Relaxed surfaces of AgTi (P4/nmm)

Miller indices refer to the conventional cell with roughly a = 2.9 Å, c = 8.2 Å. A slab's termination, or an adsorbate's site, needn't be the most stable one. Unless it was free, the lattice is the bulk crystal's, which may come from another functional.

A (001) slab (2 Ag and 2 Ti atoms), relaxed in RPBE:
4
Lattice="2.9509 0 0 0 2.9509 0 0 0 20.859" pbc="T T F"
Ag 2.213 2.213 7.393
Ti 0.738 0.738 9.469
Ti 2.213 2.213 11.39
Ag 0.738 0.738 13.466

A (001) slab with CO added as an adsorbate (8 Ag, 1 C, 1 O and 8 Ti atoms), relaxed in RPBE with the first 8 atoms held:
18
Lattice="5.9019 0 0 0 5.9019 0 0 0 20.859" pbc="T T F"
Ag 2.213 2.213 6.143
Ag 5.164 2.213 6.143
Ag 2.213 5.164 6.143
Ag 5.164 5.164 6.143
Ti 0.738 0.738 8.219
Ti 3.689 0.738 8.219
Ti 0.738 3.689 8.219
Ti 3.689 3.689 8.219
Ti 2.234 2.233 10.143
Ti 5.144 2.234 10.143
Ti 2.234 5.144 10.144
Ti 5.144 5.143 10.143
Ag 0.737 0.737 12.19
Ag 3.689 0.737 12.199
Ag 0.737 3.688 12.199
Ag 3.689 3.688 12.415
C 3.607 3.611 14.612
O 3.477 3.485 15.747

A (001) slab with CO added as an adsorbate (8 Ag, 1 C, 1 O and 8 Ti atoms), relaxed in RPBE with the first 8 atoms held:
18
Lattice="5.9019 0 0 0 5.9019 0 0 0 20.859" pbc="T T F"
Ag 2.213 2.213 6.143
Ag 5.164 2.213 6.143
Ag 2.213 5.164 6.143
Ag 5.164 5.164 6.143
Ti 0.738 0.738 8.219
Ti 3.689 0.738 8.219
Ti 0.738 3.689 8.219
Ti 3.689 3.689 8.219
Ti 2.213 2.213 10.146
Ti 5.164 2.213 10.148
Ti 2.213 5.164 10.148
Ti 5.164 5.164 10.149
Ag 0.738 0.738 12.223
Ag 3.689 0.738 12.223
Ag 0.738 3.689 12.223
Ag 3.689 3.689 12.223
C 2.213 2.213 16.888
O 2.213 2.213 18.028
